Relaxed structures from a DFT study of Si(CH3)2(OC(CH3)(CHC(CH3)(O))) adsorbed on Mo(110)

They can include metastable forms and reference structures, such as a clean host or a free molecule. Learned potentials proposed many of the starting structures, and made any amorphous part.

A slab (C7H13Mo100O2Si), relaxed in rev-vdW-DF2 with the first 50 atoms held:
123
Lattice="13.6343 0 0 -4.5448 12.8545 0 0 0 25" pbc="T T F"
Mo 0 0 6
Mo 2.727 0 6
Mo 5.454 0 6
Mo 8.181 0 6
Mo 10.907 0 6
Mo -0.909 2.571 6
Mo 1.818 2.571 6
Mo 4.545 2.571 6
Mo 7.272 2.571 6
Mo 9.998 2.571 6
Mo -1.818 5.142 6
Mo 0.909 5.142 6
Mo 3.636 5.142 6
Mo 6.363 5.142 6
Mo 9.089 5.142 6
Mo -2.727 7.713 6
Mo 0 7.713 6
Mo 2.727 7.713 6
Mo 5.454 7.713 6
Mo 8.181 7.713 6
Mo -3.636 10.284 6
Mo -0.909 10.284 6
Mo 1.818 10.284 6
Mo 4.545 10.284 6
Mo 7.272 10.284 6
Mo 0.909 1.286 8.226
Mo 3.636 1.286 8.226
Mo 6.363 1.286 8.226
Mo 9.089 1.286 8.226
Mo 11.816 1.286 8.226
Mo 0 3.856 8.226
Mo 2.727 3.856 8.226
Mo 5.454 3.856 8.226
Mo 8.181 3.856 8.226
Mo 10.907 3.856 8.226
Mo -0.909 6.427 8.226
Mo 1.818 6.427 8.226
Mo 4.545 6.427 8.226
Mo 7.272 6.427 8.226
Mo 9.999 6.427 8.226
Mo -1.818 8.998 8.226
Mo 0.909 8.998 8.226
Mo 3.636 8.998 8.226
Mo 6.363 8.998 8.226
Mo 9.089 8.998 8.226
Mo -2.727 11.569 8.226
Mo 0 11.569 8.226
Mo 2.727 11.569 8.226
Mo 5.454 11.569 8.226
Mo 8.181 11.569 8.226
Mo 8.18 0.005 10.448
Mo 4.525 2.548 10.43
Mo 1.819 2.55 10.427
Mo -0.012 7.709 10.439
Mo 2.714 7.715 10.449
Mo 4.546 10.294 10.444
Mo 0.912 12.848 10.444
Mo 0.003 0 10.46
Mo 10.907 0.002 10.461
Mo -0.909 2.575 10.46
Mo 7.267 2.584 10.456
Mo 9.998 2.575 10.455
Mo -1.818 5.146 10.452
Mo 0.921 5.116 10.45
Mo 3.649 5.136 10.494
Mo 9.084 5.149 10.463
Mo 6.347 5.155 10.504
Mo -2.727 7.712 10.452
Mo 5.459 7.722 10.457
Mo 8.194 7.704 10.452
Mo -3.63 10.278 10.463
Mo -0.899 10.276 10.463
Mo 1.815 10.29 10.454
Mo 7.282 10.284 10.458
Mo -1.816 12.841 10.463
Mo 6.424 9.052 12.541
Mo 0.921 1.298 12.579
Mo 3.631 1.254 12.563
Mo 6.361 1.287 12.591
Mo 9.097 1.292 12.599
Mo 11.823 1.28 12.604
Mo 8.228 3.826 12.607
Mo -0.019 3.85 12.577
Mo 10.909 3.852 12.598
Mo -0.912 6.426 12.577
Mo 9.981 6.43 12.601
Mo 1.796 6.459 12.579
Mo 4.543 6.537 12.639
Mo -1.8 8.989 12.599
Mo 9.099 8.982 12.595
Mo 3.663 9.086 12.623
Mo 0.014 11.549 12.603
Mo -2.734 11.555 12.6
Mo 2.709 11.61 12.591
Mo 5.473 11.605 12.573
Mo 8.207 11.588 12.605
Mo 5.452 3.737 12.696
Mo 2.757 3.881 12.699
Mo 7.265 6.373 12.673
Mo 0.929 8.971 12.68
O 5.79 6.061 14.271
O 3.009 6.38 14.409
H 4.574 9.366 14.64
C 4.196 4.247 14.75
C 5.571 4.736 14.694
C 2.886 4.931 14.667
Si 2.248 8.044 14.779
H 4.13 3.328 15.342
H 7.581 4.485 15.445
C 3.857 8.89 15.364
H 0.914 5.024 15.55
C 6.542 4.288 15.759
C 1.914 4.628 15.782
H 1.819 3.537 15.89
H 4.458 8.151 15.918
H 6.44 3.213 15.96
H 3.559 9.719 16.027
H 0.347 7.248 16.213
C 1.233 7.879 16.356
H 0.883 8.89 16.621
H 6.358 4.844 16.698
H 2.256 5.046 16.747
H 1.836 7.492 17.193

A slab (C7H13Mo100O2Si), relaxed in rev-vdW-DF2 with the first 50 atoms held:
123
Lattice="13.6343 0 0 -4.5448 12.8545 0 0 0 25" pbc="T T F"
Mo 0 0 6
Mo 2.727 0 6
Mo 5.454 0 6
Mo 8.181 0 6
Mo 10.907 0 6
Mo -0.909 2.571 6
Mo 1.818 2.571 6
Mo 4.545 2.571 6
Mo 7.272 2.571 6
Mo 9.998 2.571 6
Mo -1.818 5.142 6
Mo 0.909 5.142 6
Mo 3.636 5.142 6
Mo 6.363 5.142 6
Mo 9.089 5.142 6
Mo -2.727 7.713 6
Mo 0 7.713 6
Mo 2.727 7.713 6
Mo 5.454 7.713 6
Mo 8.181 7.713 6
Mo -3.636 10.284 6
Mo -0.909 10.284 6
Mo 1.818 10.284 6
Mo 4.545 10.284 6
Mo 7.272 10.284 6
Mo 0.909 1.286 8.226
Mo 3.636 1.286 8.226
Mo 6.363 1.286 8.226
Mo 9.089 1.286 8.226
Mo 11.816 1.286 8.226
Mo 0 3.856 8.226
Mo 2.727 3.856 8.226
Mo 5.454 3.856 8.226
Mo 8.181 3.856 8.226
Mo 10.907 3.856 8.226
Mo -0.909 6.427 8.226
Mo 1.818 6.427 8.226
Mo 4.545 6.427 8.226
Mo 7.272 6.427 8.226
Mo 9.999 6.427 8.226
Mo -1.818 8.998 8.226
Mo 0.909 8.998 8.226
Mo 3.636 8.998 8.226
Mo 6.363 8.998 8.226
Mo 9.089 8.998 8.226
Mo -2.727 11.569 8.226
Mo 0 11.569 8.226
Mo 2.727 11.569 8.226
Mo 5.454 11.569 8.226
Mo 8.181 11.569 8.226
Mo 1.809 2.567 10.444
Mo 12.72 2.57 10.448
Mo -1.811 5.141 10.444
Mo 3.629 5.153 10.449
Mo 9.105 5.168 10.43
Mo 2.727 7.725 10.439
Mo 8.2 7.719 10.427
Mo 8.171 0.003 10.463
Mo 10.904 -0.001 10.455
Mo 13.632 0 10.461
Mo 4.538 2.563 10.457
Mo 7.254 2.581 10.504
Mo 9.984 2.571 10.456
Mo 0.902 5.142 10.453
Mo 6.373 5.132 10.494
Mo -2.713 7.715 10.463
Mo 0.011 7.706 10.463
Mo 5.483 7.71 10.45
Mo -3.635 10.281 10.46
Mo -0.901 10.28 10.463
Mo 1.819 10.284 10.452
Mo 4.54 10.283 10.452
Mo 7.267 10.283 10.46
Mo -1.815 12.844 10.458
Mo 0.921 12.845 10.451
Mo 3.605 1.21 12.542
Mo 0.882 1.256 12.573
Mo 9.134 1.251 12.607
Mo 11.813 1.277 12.6
Mo 2.653 3.801 12.622
Mo 5.35 3.821 12.639
Mo -0.044 3.859 12.591
Mo 10.905 3.857 12.591
Mo -0.885 6.421 12.603
Mo 4.508 6.436 12.58
Mo 10.027 6.443 12.563
Mo -1.807 9.01 12.6
Mo 0.924 8.985 12.599
Mo 3.636 9.002 12.576
Mo 6.362 9.019 12.577
Mo 9.081 8.983 12.579
Mo -2.736 11.538 12.604
Mo 0.019 11.566 12.595
Mo 2.719 11.585 12.601
Mo 5.458 11.569 12.598
Mo 8.188 11.565 12.604
Mo 6.413 1.31 12.672
Mo 8.291 3.898 12.696
Mo 1.85 6.418 12.679
Mo 7.257 6.391 12.699
O 6.215 2.804 14.27
O 4.984 5.318 14.411
H 2.705 2.85 14.645
C 7.39 3.455 14.694
C 7.393 4.915 14.747
C 6.309 5.92 14.667
Si 3.161 5.484 14.779
H 8.236 5.284 15.34
C 2.906 3.686 15.369
H 8.297 1.646 15.45
H 5.561 7.746 15.554
C 8.136 2.692 15.762
C 6.271 6.937 15.783
H 3.804 3.374 15.925
H 7.267 7.391 15.89
H 9.116 3.147 15.962
H 2.024 3.685 16.03
H 3.27 7.545 16.208
C 2.975 6.498 16.355
H 1.905 6.488 16.62
H 7.549 2.681 16.7
H 5.995 6.473 16.748
H 3.543 6.062 17.192

A slab (C7H13Mo100O2Si), relaxed in rev-vdW-DF2 with the first 50 atoms held:
123
Lattice="13.6343 0 0 -4.5448 12.8545 0 0 0 25" pbc="T T F"
Mo 0 0 6
Mo 2.727 0 6
Mo 5.454 0 6
Mo 8.181 0 6
Mo 10.907 0 6
Mo -0.909 2.571 6
Mo 1.818 2.571 6
Mo 4.545 2.571 6
Mo 7.272 2.571 6
Mo 9.998 2.571 6
Mo -1.818 5.142 6
Mo 0.909 5.142 6
Mo 3.636 5.142 6
Mo 6.363 5.142 6
Mo 9.089 5.142 6
Mo -2.727 7.713 6
Mo 0 7.713 6
Mo 2.727 7.713 6
Mo 5.454 7.713 6
Mo 8.181 7.713 6
Mo -3.636 10.284 6
Mo -0.909 10.284 6
Mo 1.818 10.284 6
Mo 4.545 10.284 6
Mo 7.272 10.284 6
Mo 0.909 1.286 8.226
Mo 3.636 1.286 8.226
Mo 6.363 1.286 8.226
Mo 9.089 1.286 8.226
Mo 11.816 1.286 8.226
Mo 0 3.856 8.226
Mo 2.727 3.856 8.226
Mo 5.454 3.856 8.226
Mo 8.181 3.856 8.226
Mo 10.907 3.856 8.226
Mo -0.909 6.427 8.226
Mo 1.818 6.427 8.226
Mo 4.545 6.427 8.226
Mo 7.272 6.427 8.226
Mo 9.999 6.427 8.226
Mo -1.818 8.998 8.226
Mo 0.909 8.998 8.226
Mo 3.636 8.998 8.226
Mo 6.363 8.998 8.226
Mo 9.089 8.998 8.226
Mo -2.727 11.569 8.226
Mo 0 11.569 8.226
Mo 2.727 11.569 8.226
Mo 5.454 11.569 8.226
Mo 8.181 11.569 8.226
Mo 7.275 2.578 10.448
Mo 0.911 5.12 10.444
Mo 9.094 5.135 10.448
Mo 5.458 7.746 10.426
Mo -0.908 10.278 10.442
Mo 4.545 10.302 10.437
Mo 8.168 0.003 10.46
Mo 10.899 0 10.462
Mo 13.628 0.001 10.461
Mo 1.826 2.562 10.457
Mo 4.558 2.566 10.471
Mo 9.998 2.57 10.453
Mo 12.72 2.569 10.456
Mo -1.815 5.142 10.455
Mo 3.631 5.146 10.481
Mo 6.352 5.165 10.451
Mo -2.72 7.71 10.457
Mo 0.016 7.703 10.476
Mo 2.736 7.708 10.487
Mo 8.194 7.704 10.456
Mo -3.631 10.281 10.462
Mo 1.823 10.275 10.464
Mo 7.28 10.287 10.458
Mo -1.821 12.846 10.451
Mo 0.907 12.848 10.455
Mo 6.388 8.998 12.548
Mo 3.618 1.194 12.641
Mo 0.859 1.27 12.567
Mo 9.078 1.295 12.595
Mo 11.799 1.278 12.61
Mo 0 3.845 12.585
Mo 2.705 3.849 12.587
Mo 5.475 3.83 12.619
Mo 8.188 3.841 12.585
Mo 10.912 3.848 12.593
Mo -0.925 6.404 12.596
Mo 7.329 6.436 12.574
Mo 10.005 6.425 12.603
Mo -1.813 8.979 12.602
Mo 0.868 9.044 12.624
Mo 9.109 8.994 12.603
Mo -2.744 11.537 12.574
Mo 0.028 11.529 12.594
Mo 2.724 11.591 12.589
Mo 5.433 11.555 12.58
Mo 8.172 11.569 12.597
Mo 6.345 1.304 12.688
Mo 1.789 6.364 12.685
Mo 4.608 6.432 12.715
Mo 3.652 8.959 12.651
O 2.17 8.039 14.057
O 4.265 3.91 14.487
H 2.649 0.948 14.607
C 3.419 6.14 14.56
C 3.471 7.626 14.561
C 4.635 5.318 14.686
Si 5.02 2.217 14.776
H 2.448 5.697 14.9
C 3.381 1.402 15.333
H 6.536 4.907 15.609
H 3.709 9.513 15.586
C 5.63 5.498 15.8
C 3.866 8.44 15.775
H 2.795 2.15 15.892
H 5.942 6.548 15.856
H 3.655 0.563 15.992
H 4.928 8.303 16.013
H 6.971 2.782 16.269
C 6.013 2.26 16.379
H 6.232 1.211 16.636
H 3.259 8.145 16.649
H 5.205 5.205 16.778
H 5.438 2.703 17.208
